Relaxed point defects in CdZn4Te5 (P3m1)

Each is one defect in a periodic cell, named by the atoms that it adds and removes. Nearby atoms may have rearranged, and its site needn't be the most stable one. Unless it was free, the lattice is the bulk crystal's, which may come from another functional.

One Cd vacancy (Cd7Te40Zn32), relaxed in r2SCAN+rVV10:
79
Lattice="-8.68 0 0 4.34 -7.5171 0 0 0 35.9829" pbc="T T T"
Cd 0.053 -7.346 0.072
Cd -2.108 -3.756 0.057
Cd -6.386 -3.628 0.179
Te 4.263 -7.458 2.714
Te 0.051 -7.283 2.888
Te -2.121 -3.693 2.869
Te -6.383 -3.579 3.003
Zn -6.521 -0.99 3.6
Zn -4.24 -5.013 3.743
Zn -2.209 -1.191 3.72
Zn 0.069 -4.786 3.894
Te -6.702 -0.29 6.217
Te -4.196 -5.703 6.324
Te -2.5 -1.341 6.337
Te 0.412 -4.458 6.491
Cd -2.281 -3.98 7.412
Cd 0.159 -7.006 7.623
Cd 0.002 -1.662 7.723
Te 2.169 -3.883 10.005
Te -2.185 -3.935 10.234
Te -0.005 -0.243 10.186
Te -4.372 -0.105 10.316
Zn -4.444 -5.118 11.014
Zn 0.106 -5.072 11.112
Zn -6.541 -1.518 11.125
Zn -2.186 -1.411 11.098
Te -4.353 -5.175 13.685
Te -2.186 -1.393 13.746
Te 0.005 -5.114 13.755
Te -6.496 -1.39 13.761
Zn -2.197 -3.903 14.599
Zn 2.191 -3.895 14.621
Zn -4.337 -0.106 14.613
Zn -0.003 -0.148 14.603
Te -2.172 -3.863 17.254
Te 2.185 -3.861 17.27
Te -4.333 -0.093 17.264
Te 0.006 -0.102 17.256
Zn -4.331 -5.115 18.144
Zn 0.006 -5.103 18.133
Zn -2.165 -1.353 18.129
Zn -6.501 -1.349 18.132
Te -4.324 -5.08 20.792
Te 0.014 -5.075 20.786
Te -6.495 -1.318 20.785
Te -2.156 -1.32 20.782
Zn -2.155 -3.821 21.662
Zn 2.186 -3.821 21.659
Zn -4.324 -0.063 21.657
Zn 0.014 -0.068 21.66
Te -6.485 -3.79 24.311
Te -2.147 -3.79 24.313
Te -8.658 -0.035 24.311
Te -4.316 -0.032 24.309
Zn -4.316 -5.044 25.185
Zn 0.025 -5.041 25.18
Zn -6.486 -1.281 25.184
Zn -2.147 -1.283 25.19
Te -4.307 -5.015 27.837
Te 0.035 -5.007 27.83
Te -2.14 -1.252 27.842
Te -6.48 -1.246 27.835
Zn 0.03 -7.507 28.709
Zn -6.474 -3.75 28.7
Zn -2.137 -3.759 28.708
Zn -8.65 0.001 28.724
Te -6.464 -3.717 31.349
Te -4.304 -7.489 31.379
Te 0.035 -7.47 31.359
Te -2.127 -3.734 31.359
Zn -4.304 -4.971 32.225
Zn 0.054 -4.964 32.23
Zn -6.461 -1.219 32.237
Zn -2.147 -1.226 32.215
Te -2.223 -1.246 34.85
Te -4.31 -4.948 34.866
Te 0.136 -4.859 34.876
Te -6.424 -1.164 34.881
Cd 4.32 -7.507 35.889
